Relaxed structures from a DFT study of Cl on O's site in amorphous In-Ga-Zn oxide (In:Ga:Zn = 2:2:1)

They can include metastable forms and reference structures, such as a clean host or a free molecule. Learned potentials proposed many of the starting structures, and made any amorphous part.

A periodic cell (ClGa28In28O97Zn14, charge +1), relaxed in r2SCAN:
168
Lattice="12.8371 0 0 0 12.8371 0 0 0 12.8371" pbc="T T T"
O 6.821 9.483 0.077
O 6.152 1.458 0.348
Ga 7.798 0.625 0.418
O 4.646 11.473 0.376
O 0.245 0.119 0.462
O 9.184 1.773 0.555
In 5.695 3.497 0.643
O 2.549 5.034 0.551
O 6.703 6.632 0.63
Ga 11.155 8.772 0.615
Ga 11.586 11.847 0.654
Ga 1.315 9.879 0.807
In 0.981 6.377 0.999
Ga 2.539 3.232 1.052
O 12.349 10.157 1.091
In 8.302 10.643 1.128
O 9.31 4.941 1.161
O 2.009 8.251 1.23
O 9.386 8.799 1.156
O 12.441 4.684 1.415
O 3.141 0.776 1.528
O 11.921 7.381 1.604
In 5.62 8.143 1.597
Ga 7.691 5.598 1.766
Zn 10.844 5.8 1.822
O 10.239 12.054 1.837
Ga 1.282 0.646 1.905
O 7.435 12.379 1.929
O 2.128 11.109 1.964
Ga 3.984 11.162 2.071
In 9.319 2.969 2.199
O 7.051 3.888 2.15
O 4.177 3.429 2.314
O 1.399 2.51 2.392
O 11.291 2.356 2.576
O 4.388 6.65 2.698
O 7.235 9.449 2.743
Ga 12.712 3.47 2.83
O 4.437 9.467 2.799
In 4.397 1.345 3.118
O 1.241 6.485 3.163
O 7.7 6.624 3.246
In 2.821 7.999 3.162
In 8.898 8.26 3.277
In 10.919 0.409 3.404
Ga 4.189 4.973 3.417
Cl 10.999 9.688 3.402
O 0.312 12.833 3.384
O 4.703 12.03 3.556
Ga 7.5 0.196 3.659
O 8.997 1.293 3.736
O 6.34 1.693 3.738
Zn 1.229 11.086 3.717
O 10.491 6.452 3.799
In 12.355 7.569 3.785
O 8.788 3.972 4.04
O 1.024 9.207 3.994
Ga 6.905 3.472 4.09
In 6.016 10.191 4.303
O 12.692 4.205 4.528
O 5.688 4.788 4.489
O 2.906 4.611 4.673
Zn 6.547 6.471 4.8
Zn 1.289 5.559 4.922
O 7.45 11.633 4.862
O 3.511 1.307 4.956
Ga 9.759 5.276 5.074
O 10.968 11.929 5.071
O 3.033 7.984 5.289
O 6.039 8.211 5.279
O 9.051 8.797 5.368
O 11.384 1.493 5.454
Zn 9.171 2.371 5.452
O 1.887 11.671 5.5
In 0.402 0.288 5.601
Ga 10.348 10.199 5.567
O 0.437 7.144 5.749
Ga 1.412 8.818 5.758
In 2.838 2.989 5.92
In 3.904 12.3 5.868
O 7.119 3.055 5.976
Ga 12.176 3.132 5.996
O 8.152 5.967 6.057
O 4.673 10.369 6.115
O 0.994 2.157 6.226
O 10.339 3.866 6.159
Ga 4.516 8.49 6.204
O 11.796 9.348 6.375
Ga 10.486 0.126 6.641
O 8.703 0.887 6.706
Ga 9.069 7.52 6.685
O 5.806 0.067 6.847
O 10.621 6.468 6.781
Ga 6.085 1.839 6.949
O 9.654 11.139 7.055
In 7.64 11.809 7.065
O 4.366 2.453 7.403
O 1.651 9.533 7.409
O 12.518 12.23 7.441
In 7.419 4.513 7.533
O 2.536 4.312 7.64
In 12.267 7.603 7.585
O 12.517 3.925 7.693
Zn 1.456 11.441 7.95
O 4.263 8.168 8
O 6.704 10.139 7.981
Zn 11.354 10.481 7.972
O 5.607 5.356 8.129
O 3.349 12.188 8.1
O 10.81 1.198 8.195
In 10.736 4.789 8.214
Ga 4.243 4.153 8.313
O 8.825 7.924 8.416
O 6.857 2.523 8.504
In 4.704 10.477 8.569
Ga 1.175 3.526 8.673
O 1.234 7.137 8.713
Ga 2.501 8.412 8.657
In 8.859 1.632 8.8
O 8.981 4.006 8.779
O 11.769 8.973 9.131
Ga 7.578 9.082 9.168
Ga 11.924 0.14 9.255
In 3.592 1.182 9.292
O 1.597 1.861 9.332
O 8.211 12.316 9.27
O 11.626 6.269 9.435
Zn 5.124 6.847 9.408
O 10.846 11.479 9.584
O 3.124 9.696 9.8
O 0.634 11.867 9.873
O 4.25 3.398 9.98
O 6.432 8.017 10.147
O 1.113 4.53 10.242
Ga 0.518 6.282 10.196
In 10.249 7.808 10.167
O 5.348 0.935 10.511
O 3.655 6.372 10.541
O 8.761 9.557 10.541
O 5.476 10.935 10.492
Zn 6.738 12.401 10.484
In 6.443 2.744 10.563
Ga 9.322 11.383 10.688
O 11.746 1.148 10.835
O 8.379 1.829 10.79
In 12.278 10.223 10.845
Zn 2.37 11.19 10.752
O 2.806 0.179 11.172
In 2.971 4.537 11.328
O 9.037 6.567 11.312
In 0.902 1.082 11.365
Zn 10.14 2.002 11.642
O 10.708 3.856 11.636
O 11.481 8.443 11.721
O 1.136 6.915 11.776
Zn 2.932 7.74 11.819
O 1.323 10.037 11.845
O 6.957 4.193 11.926
Zn 8.99 4.711 11.872
In 7.552 7.798 11.915
Ga 5.252 10.093 12.077
O 10.699 11.142 12.058
O 8.049 11.999 12.096
Zn 12.36 3.717 12.448
In 4.339 0.642 12.501
O 1.194 2.814 12.486
O 3.892 2.875 12.557
O 4.385 8.601 12.659

A periodic cell (ClGa28In28O97Zn14, charge +1), relaxed in HSE06:
168
Lattice="12.8371 0 0 0 12.8371 0 0 0 12.8371" pbc="T T T"
O 6.816 9.465 0.055
Ga 7.793 0.614 0.432
O 6.138 1.429 0.364
O 4.631 11.468 0.373
O 0.255 0.129 0.468
O 2.537 5.042 0.534
O 9.155 1.783 0.559
In 5.703 3.463 0.649
Ga 11.153 8.779 0.631
O 6.717 6.649 0.654
Ga 11.596 11.851 0.654
Ga 1.302 9.885 0.807
In 0.975 6.388 0.999
Ga 2.542 3.25 1.052
O 12.342 10.159 1.102
In 8.266 10.628 1.108
O 9.311 4.936 1.179
O 2 8.258 1.226
O 9.395 8.842 1.196
O 12.453 4.689 1.427
O 3.157 0.744 1.553
O 11.918 7.381 1.606
In 5.605 8.146 1.59
Ga 7.696 5.599 1.781
O 10.274 12.08 1.846
Ga 1.293 0.632 1.911
Zn 10.85 5.792 1.853
O 7.46 12.361 1.937
O 2.115 11.103 1.977
O 7.038 3.899 2.147
Ga 3.968 11.174 2.069
In 9.319 2.96 2.202
O 4.176 3.43 2.318
O 1.401 2.503 2.364
O 11.285 2.363 2.59
O 4.382 6.651 2.685
O 7.202 9.442 2.732
Ga 12.72 3.458 2.825
O 4.424 9.47 2.781
In 4.404 1.341 3.125
In 2.825 8.002 3.145
O 1.242 6.504 3.158
O 7.765 6.62 3.261
In 8.882 8.301 3.276
O 0.326 0.007 3.404
In 10.926 0.411 3.412
Ga 4.204 4.976 3.418
Cl 11.018 9.672 3.421
O 4.7 12.026 3.551
Ga 7.512 0.191 3.662
O 9.002 1.291 3.737
O 6.35 1.69 3.712
Zn 1.241 11.092 3.749
O 10.529 6.427 3.812
In 12.36 7.571 3.787
O 8.777 3.958 4.031
O 1.041 9.208 4.007
Ga 6.902 3.466 4.086
In 5.994 10.202 4.289
O 12.729 4.182 4.519
O 5.711 4.806 4.472
O 2.929 4.61 4.68
Zn 6.578 6.488 4.794
Zn 1.3 5.552 4.901
O 7.425 11.632 4.861
O 3.562 1.322 4.973
Ga 9.745 5.266 5.05
O 10.919 11.932 5.061
O 3.062 7.963 5.269
O 6.036 8.225 5.265
O 9.051 8.791 5.359
O 11.401 1.489 5.465
Zn 9.181 2.366 5.454
O 1.9 11.721 5.526
In 0.41 0.317 5.606
Ga 10.329 10.207 5.571
O 0.436 7.142 5.749
Ga 1.447 8.766 5.745
In 2.854 2.992 5.922
In 3.919 12.313 5.887
O 7.106 3.054 5.976
Ga 12.187 3.137 5.99
O 10.359 3.878 6.127
O 8.174 5.966 6.063
O 4.663 10.376 6.096
O 1.015 2.171 6.219
Ga 4.524 8.501 6.199
O 11.746 9.34 6.398
Ga 10.5 0.116 6.651
O 8.712 0.888 6.713
Ga 9.093 7.52 6.683
O 5.819 0.074 6.848
O 10.64 6.481 6.805
Ga 6.085 1.843 6.962
O 9.633 11.142 7.055
In 7.637 11.816 7.064
O 4.367 2.443 7.415
O 1.642 9.524 7.374
O 12.486 12.239 7.407
In 7.422 4.507 7.524
O 2.549 4.301 7.64
In 12.266 7.623 7.59
O 12.511 3.905 7.697
Zn 1.445 11.44 7.903
O 4.249 8.17 7.988
O 6.688 10.158 7.994
Zn 11.319 10.471 7.985
O 5.614 5.329 8.131
O 3.364 12.195 8.106
O 10.801 1.183 8.211
In 10.748 4.805 8.193
Ga 4.248 4.134 8.325
O 8.828 7.939 8.406
O 6.862 2.529 8.509
Ga 2.493 8.434 8.638
In 4.7 10.489 8.582
Ga 1.18 3.527 8.665
O 9 4.002 8.723
O 1.225 7.164 8.719
In 8.86 1.627 8.793
O 11.757 8.965 9.148
Ga 7.577 9.086 9.157
Ga 11.923 0.127 9.256
In 3.587 1.181 9.305
O 1.608 1.872 9.34
O 8.206 12.316 9.28
O 11.621 6.264 9.448
Zn 5.112 6.836 9.386
O 10.84 11.476 9.588
O 3.109 9.717 9.773
O 0.626 11.842 9.814
O 4.245 3.382 9.987
O 6.431 8.004 10.117
O 1.132 4.546 10.221
Ga 0.518 6.288 10.192
In 10.239 7.805 10.175
O 5.341 0.935 10.523
O 8.752 9.56 10.529
O 5.465 10.927 10.5
Zn 6.731 12.39 10.49
In 6.45 2.729 10.561
O 3.676 6.333 10.557
Zn 2.333 11.2 10.731
Ga 9.316 11.378 10.687
O 11.765 1.135 10.836
O 8.386 1.836 10.77
In 12.257 10.225 10.845
O 2.791 0.19 11.179
In 2.965 4.511 11.324
O 9.013 6.574 11.308
In 0.904 1.108 11.371
Zn 10.138 1.996 11.642
O 10.703 3.843 11.664
O 11.444 8.463 11.732
O 1.126 6.916 11.777
Zn 2.956 7.673 11.836
O 6.937 4.165 11.93
Zn 8.998 4.721 11.893
In 7.5 7.767 11.888
O 1.281 10.087 11.854
Ga 5.241 10.091 12.083
O 10.709 11.17 12.051
O 8.047 11.994 12.107
In 4.325 0.637 12.507
O 1.202 2.836 12.469
Zn 12.36 3.732 12.468
O 3.893 2.867 12.575
O 4.393 8.586 12.655

A periodic cell (ClGa28In28O97Zn14, charge -1), relaxed in r2SCAN:
168
Lattice="12.8371 0 0 0 12.8371 0 0 0 12.8371" pbc="T T T"
O 6.706 9.268 0.04
O 9.64 10.276 0.23
O 4.677 11.406 0.269
O 0.455 0.348 0.44
Ga 7.699 0.665 0.534
O 8.794 2.069 0.561
O 2.597 5.228 0.587
Ga 10.844 8.876 0.573
O 12.235 10.432 0.59
In 5.736 3.499 0.659
O 6.537 6.437 0.696
Ga 1.174 9.934 0.736
O 5.954 1.366 0.772
Ga 11.652 12.261 0.859
Ga 2.596 3.438 1.057
In 0.878 6.478 1.058
O 9.299 4.922 1.204
O 9.271 7.791 1.184
O 1.922 8.327 1.205
In 7.863 10.541 1.175
O 12.326 4.87 1.402
In 5.41 8.031 1.483
O 3.217 0.712 1.559
Zn 10.657 6.191 1.697
O 11.922 7.707 1.665
Ga 7.703 5.598 1.849
Ga 1.387 0.827 1.944
O 2.078 11.087 1.899
Ga 3.931 11.164 1.962
O 7.678 12.387 2.05
In 9.393 3 2.238
O 6.998 3.918 2.24
O 1.43 2.701 2.327
O 4.213 3.466 2.295
O 11.364 2.437 2.536
O 4.307 6.683 2.725
O 7.15 9.333 2.736
O 4.387 9.468 2.71
Ga 12.701 3.633 2.777
In 4.628 1.322 2.984
In 2.737 8.067 3.132
Cl 10.554 9.982 3.096
O 1.105 6.633 3.217
In 11.103 0.33 3.251
In 8.835 8.17 3.336
Ga 4.212 4.993 3.395
O 7.652 6.523 3.386
O 0.589 0.172 3.494
O 4.734 11.983 3.46
O 9.196 1.258 3.706
Zn 1.334 11.196 3.739
Ga 7.678 0.219 3.78
O 6.483 1.675 3.842
O 10.458 6.567 3.852
In 12.246 7.801 3.915
O 1.047 9.317 3.976
Ga 6.942 3.509 4.138
O 8.829 3.97 4.079
In 5.941 10.187 4.247
O 12.706 4.277 4.497
O 2.864 4.659 4.568
O 5.628 4.756 4.57
O 3.632 1.387 4.813
O 7.471 11.557 4.827
Zn 1.281 5.619 4.903
Zn 6.467 6.453 4.894
Ga 9.726 5.35 5.08
O 11.051 11.931 5.076
O 3.074 8.043 5.234
O 6.034 8.234 5.286
Zn 9.357 2.377 5.407
O 9.077 8.841 5.407
O 11.483 1.551 5.494
Ga 10.461 10.209 5.592
O 1.954 11.741 5.556
In 0.53 0.438 5.65
Ga 1.435 8.798 5.726
In 2.979 3.064 5.822
O 11.88 9.072 5.785
In 3.947 12.391 5.794
O 0.571 7.101 5.892
O 7.169 3.122 6.004
Ga 12.247 3.214 5.958
O 10.405 3.963 6.133
O 8.134 6.008 6.108
O 4.653 10.411 6.077
O 1.125 2.312 6.238
Ga 4.519 8.522 6.22
O 8.81 0.877 6.54
Ga 10.616 0.1 6.645
O 5.825 0.123 6.69
Ga 8.982 7.597 6.758
Ga 6.12 1.88 6.887
O 10.562 6.574 6.872
In 7.632 11.806 6.952
O 9.711 11.087 7.077
O 4.41 2.5 7.37
O 1.664 9.533 7.362
O 12.615 12.4 7.432
In 12.218 7.771 7.525
O 2.628 4.406 7.559
In 7.45 4.539 7.579
O 12.543 3.945 7.675
Zn 1.447 11.424 7.825
O 6.68 10.069 7.896
O 4.245 8.109 7.988
O 3.408 12.282 8.053
In 10.759 4.813 8.178
O 5.657 5.407 8.192
O 10.723 0.929 8.31
Ga 4.289 4.197 8.312
O 6.847 2.537 8.478
Ga 1.265 3.555 8.548
O 8.641 7.985 8.488
In 4.74 10.622 8.466
In 8.829 1.577 8.737
O 9.036 3.945 8.738
Ga 2.538 8.476 8.667
Zn 9.934 10.468 8.84
O 1.051 7.488 8.925
O 11.388 9.061 8.946
O 7.997 12.436 8.915
In 3.679 1.222 9.27
O 1.752 1.956 9.303
Ga 12.005 12.826 9.303
Ga 7.374 9.186 9.351
O 11.583 6.252 9.46
Zn 5.109 6.889 9.496
O 3.224 9.827 9.706
O 0.653 11.558 9.73
O 4.307 3.451 9.984
O 1.198 4.606 10.082
In 10.124 7.69 10.114
Ga 0.462 6.274 10.187
O 10.886 11.456 10.23
O 6.462 7.944 10.354
O 8.791 9.833 10.388
O 5.728 10.754 10.377
Zn 6.862 12.379 10.417
In 6.482 2.724 10.521
O 3.523 6.492 10.504
O 5.379 0.904 10.584
O 12.021 1.284 10.603
In 12.428 9.947 10.688
Zn 2.335 11.207 10.733
O 8.376 1.745 10.751
O 2.797 0.19 11.138
O 9.007 6.353 11.234
In 2.94 4.623 11.326
In 1.027 1.338 11.373
Ga 9.503 11.393 11.574
Zn 10.184 1.739 11.704
O 10.667 3.621 11.72
O 11.302 8.478 11.656
O 1.482 9.776 11.746
O 0.954 6.86 11.818
Zn 2.668 7.875 11.804
O 6.952 4.133 11.921
Ga 5.217 9.973 11.934
Zn 8.983 4.489 11.966
In 7.648 7.539 12.131
O 7.749 12.054 12.175
O 1.249 3.119 12.425
In 4.317 0.636 12.503
Zn 12.296 3.791 12.533
O 10.378 12.794 12.487
O 3.894 2.939 12.553
O 4.252 8.579 12.583

A periodic cell (ClGa28In28O97Zn14, charge -1), relaxed in HSE06:
168
Lattice="12.8371 0 0 0 12.8371 0 0 0 12.8371" pbc="T T T"
O 6.717 9.274 0.02
O 9.638 10.264 0.23
O 4.666 11.427 0.3
O 0.455 0.345 0.447
Ga 7.673 0.63 0.543
O 8.762 2.031 0.583
O 2.582 5.223 0.562
Ga 10.847 8.87 0.598
O 12.237 10.43 0.602
In 5.737 3.462 0.67
O 6.558 6.482 0.715
Ga 1.176 9.94 0.742
O 5.94 1.348 0.757
Ga 11.653 12.259 0.851
Ga 2.588 3.44 1.045
In 0.882 6.489 1.048
O 9.302 4.916 1.221
O 1.933 8.334 1.194
In 7.883 10.505 1.184
O 9.328 7.796 1.267
O 12.335 4.88 1.41
In 5.414 8.051 1.49
O 3.208 0.72 1.574
Zn 10.662 6.202 1.726
O 11.956 7.717 1.684
Ga 7.711 5.609 1.847
Ga 1.374 0.835 1.949
O 2.079 11.085 1.911
Ga 3.924 11.175 1.982
O 7.653 12.345 2.047
In 9.393 2.982 2.218
O 6.979 3.944 2.23
O 1.423 2.706 2.317
O 4.203 3.468 2.298
O 11.353 2.444 2.56
O 4.311 6.683 2.704
O 7.149 9.316 2.739
O 4.396 9.476 2.709
Ga 12.698 3.633 2.776
In 4.598 1.325 3.006
In 2.748 8.066 3.106
Cl 10.55 10 3.104
In 11.089 0.31 3.236
O 1.131 6.641 3.199
Ga 4.225 4.997 3.396
O 7.732 6.491 3.413
In 8.852 8.176 3.351
O 0.587 0.182 3.506
O 4.719 11.987 3.478
O 9.193 1.229 3.689
Ga 7.667 0.209 3.765
O 6.478 1.671 3.792
Zn 1.334 11.207 3.752
O 10.492 6.557 3.874
In 12.267 7.801 3.91
O 1.06 9.321 3.96
Ga 6.929 3.494 4.124
O 8.818 3.915 4.065
In 5.941 10.193 4.244
O 12.745 4.263 4.493
O 5.656 4.782 4.545
O 2.907 4.666 4.602
O 3.654 1.396 4.845
O 7.454 11.562 4.832
Zn 1.302 5.618 4.874
Zn 6.504 6.468 4.888
Ga 9.69 5.316 5.009
O 11.026 11.949 5.081
O 3.1 8.055 5.199
O 6.04 8.244 5.277
Zn 9.41 2.357 5.387
O 9.093 8.827 5.411
O 11.475 1.57 5.53
In 0.515 0.454 5.65
Ga 10.451 10.221 5.584
O 1.951 11.767 5.577
Ga 1.468 8.785 5.685
In 2.974 3.063 5.839
O 0.577 7.118 5.848
O 11.87 9.087 5.757
In 3.948 12.393 5.812
O 7.124 3.121 5.995
Ga 12.26 3.231 5.962
O 10.431 4.008 6.099
O 8.192 6.003 6.112
O 4.648 10.414 6.072
O 1.127 2.311 6.222
Ga 4.529 8.532 6.207
O 8.818 0.892 6.543
O 5.826 0.133 6.67
Ga 10.614 0.099 6.663
Ga 9.051 7.581 6.76
Ga 6.109 1.881 6.906
O 10.635 6.625 6.972
In 7.625 11.823 6.954
O 9.696 11.074 7.085
O 1.591 9.496 7.338
O 4.397 2.479 7.398
O 12.602 12.415 7.419
In 12.268 7.847 7.492
O 2.641 4.392 7.569
In 7.46 4.525 7.554
O 12.549 3.926 7.691
Zn 1.424 11.408 7.794
O 4.203 8.076 7.947
O 6.655 10.091 7.915
O 3.419 12.279 8.063
In 10.785 4.84 8.166
O 5.668 5.391 8.159
O 10.688 0.872 8.346
Ga 4.304 4.181 8.313
O 6.842 2.565 8.481
O 8.68 7.985 8.484
In 4.728 10.627 8.492
Ga 1.276 3.567 8.569
Ga 2.506 8.455 8.629
In 8.817 1.589 8.731
O 9.063 3.942 8.671
Zn 9.972 10.431 8.839
O 1.042 7.433 8.89
O 7.923 12.49 8.892
O 11.416 9.028 8.981
In 3.677 1.212 9.278
O 1.776 1.972 9.319
Ga 7.413 9.162 9.295
Ga 12.001 12.804 9.315
Zn 5.078 6.883 9.429
O 11.557 6.16 9.594
O 3.181 9.809 9.654
O 0.635 11.527 9.699
O 4.33 3.49 9.999
O 1.236 4.614 10.098
In 10.157 7.653 10.135
Ga 0.462 6.264 10.201
O 10.89 11.429 10.244
O 6.429 7.965 10.276
O 8.771 9.854 10.363
O 5.617 10.832 10.412
Zn 6.835 12.388 10.421
In 6.479 2.735 10.523
O 3.542 6.501 10.519
O 5.356 0.941 10.593
O 12.044 1.261 10.602
O 8.367 1.772 10.733
In 12.423 9.945 10.72
Zn 2.321 11.205 10.697
O 2.786 0.186 11.144
O 8.963 6.385 11.249
In 2.973 4.636 11.324
In 1.031 1.342 11.378
Ga 9.496 11.376 11.574
Zn 10.152 1.726 11.712
O 11.288 8.487 11.674
O 10.648 3.596 11.773
O 0.958 6.887 11.816
Zn 2.688 7.877 11.809
O 1.475 9.803 11.753
O 6.933 4.128 11.938
Zn 8.986 4.51 11.984
In 7.519 7.519 12.034
Ga 5.213 10.017 11.97
O 7.749 12.047 12.163
O 1.237 3.1 12.434
In 4.295 0.641 12.508
O 10.379 12.777 12.478
O 3.893 2.939 12.561
Zn 12.29 3.786 12.554
O 4.275 8.592 12.589

A periodic cell (Ga28In28O98Zn14), relaxed in r2SCAN:
168
Lattice="12.8371 0 0 0 12.8371 0 0 0 12.8371" pbc="T T T"
O 6.786 8.77 0.048
O 4.784 11.39 0.214
Ga 11.214 8.968 0.312
O 9.637 9.893 0.32
O 0.389 0.348 0.395
In 5.72 3.589 0.545
Ga 7.626 0.483 0.55
O 8.764 1.9 0.572
Ga 1.382 9.963 0.565
O 12.412 10.392 0.567
Ga 11.691 12.16 0.559
O 5.924 1.367 0.744
O 2.557 5.172 0.692
O 6.237 5.976 0.678
Ga 2.621 3.361 1.057
In 0.879 6.417 1.084
O 9.218 4.994 1.187
O 1.824 8.308 1.188
O 3.135 0.907 1.397
O 12.292 4.832 1.412
O 11.622 7.63 1.498
In 5.494 7.901 1.512
O 2.242 11.085 1.777
Ga 1.339 0.845 1.874
Ga 7.591 5.471 1.892
Zn 10.7 5.957 1.866
Ga 4.106 11.062 1.902
In 9.078 10.762 2.147
O 10.756 12.032 2.119
O 7.706 12.355 2.131
In 9.272 2.974 2.209
O 4.214 3.467 2.243
O 7.016 3.734 2.193
O 1.362 2.695 2.3
O 11.291 2.422 2.477
O 4.197 6.711 2.706
O 4.534 9.427 2.711
Ga 12.656 3.599 2.786
O 7.498 9.524 2.833
In 4.604 1.339 2.859
O 7.272 6.78 3.084
In 2.672 8.137 3.08
O 0.847 6.781 3.234
Ga 4.111 5.007 3.314
O 0.473 0.151 3.357
O 4.791 12.021 3.37
O 10.304 9.474 3.464
In 11.077 0.571 3.564
In 12.009 8.133 3.597
Zn 1.377 11.213 3.571
In 8.712 8.101 3.744
Ga 7.605 0.28 3.802
O 9.079 1.412 3.794
O 10.321 6.553 3.818
O 6.362 1.663 3.931
O 0.918 9.395 3.856
O 8.733 4.173 3.97
Ga 6.912 3.481 4.125
In 6.039 10.175 4.201
O 2.715 4.742 4.45
O 12.588 4.302 4.475
O 5.56 4.717 4.48
O 3.524 1.408 4.667
O 7.505 11.596 4.833
Zn 1.107 5.733 4.884
Zn 6.365 6.407 4.862
O 10.784 11.867 4.956
Ga 9.724 5.326 5.133
O 2.924 8.222 5.119
O 5.943 8.199 5.222
O 2.117 11.761 5.287
Ga 10.412 10.109 5.426
In 0.785 0.511 5.486
O 11.551 1.493 5.474
Zn 9.26 2.345 5.542
Ga 1.197 8.823 5.647
In 4.048 12.421 5.629
In 3.007 3.146 5.689
O 8.937 8.811 5.685
O 11.873 8.95 5.677
Ga 12.229 3.187 5.932
O 7.251 3.076 5.964
O 8.027 5.986 6.049
O 4.7 10.429 6.046
O 10.348 3.871 6.127
Ga 4.398 8.562 6.106
O 1.154 2.395 6.151
O 0.756 7.05 6.239
O 5.878 0.052 6.71
O 8.932 0.811 6.658
Ga 10.832 12.721 6.676
Ga 6.164 1.824 6.832
O 10.435 6.448 6.822
Ga 8.841 7.495 6.925
In 7.751 11.734 6.929
O 12.691 12.276 6.967
O 9.805 10.992 7.05
O 4.455 2.494 7.179
O 1.526 9.642 7.244
O 2.657 4.386 7.5
In 12.075 7.692 7.468
O 12.507 3.899 7.649
In 7.47 4.48 7.577
Zn 1.445 11.531 7.723
O 3.993 7.932 7.792
O 6.695 10.036 7.862
O 3.385 12.387 7.936
O 5.643 5.327 8.067
Ga 4.313 4.095 8.223
In 10.751 4.76 8.211
In 4.815 10.791 8.344
O 10.846 0.644 8.411
O 6.902 2.443 8.417
Ga 1.272 3.608 8.484
Ga 2.432 8.626 8.492
O 8.42 7.756 8.635
In 8.919 1.421 8.736
O 9.032 3.91 8.781
O 11.144 8.967 8.778
Zn 9.795 10.528 8.878
O 8.138 12.234 8.95
In 3.655 1.243 9.215
Zn 4.863 6.806 9.185
O 0.902 7.911 9.237
O 1.715 2.013 9.289
O 11.537 6.276 9.426
Ga 7.196 9.182 9.434
O 3.254 9.969 9.448
O 0.59 11.566 9.601
Ga 11.835 12.645 9.697
O 4.327 3.3 9.87
O 1.185 4.729 9.966
O 6.17 7.813 10.141
Ga 0.39 6.369 10.214
In 9.957 7.705 10.167
In 12.593 9.663 10.261
In 6.484 2.621 10.444
O 8.735 9.685 10.41
O 5.881 10.534 10.367
O 10.91 11.147 10.371
Zn 6.906 12.292 10.401
O 5.386 0.781 10.511
O 3.614 6.389 10.595
Zn 2.349 11.215 10.602
O 8.36 1.651 10.698
O 11.947 1.218 10.826
O 2.775 0.19 11.081
In 1.049 1.384 11.298
In 2.828 4.619 11.349
O 8.906 6.401 11.402
O 11.489 8.347 11.47
O 1.565 9.735 11.584
O 6.976 4.133 11.745
Ga 9.33 11.082 11.693
Zn 10.041 1.646 11.8
O 10.611 3.54 11.784
In 6.982 6.942 11.791
Zn 2.766 7.814 11.764
Zn 9 4.504 11.897
O 1.044 6.735 11.856
Ga 5.471 9.87 12.063
O 7.678 11.936 12.15
In 4.34 0.583 12.435
O 1.239 3.145 12.37
O 10.259 12.583 12.375
O 3.894 3.009 12.46
Zn 12.26 3.727 12.533
O 4.209 8.652 12.675
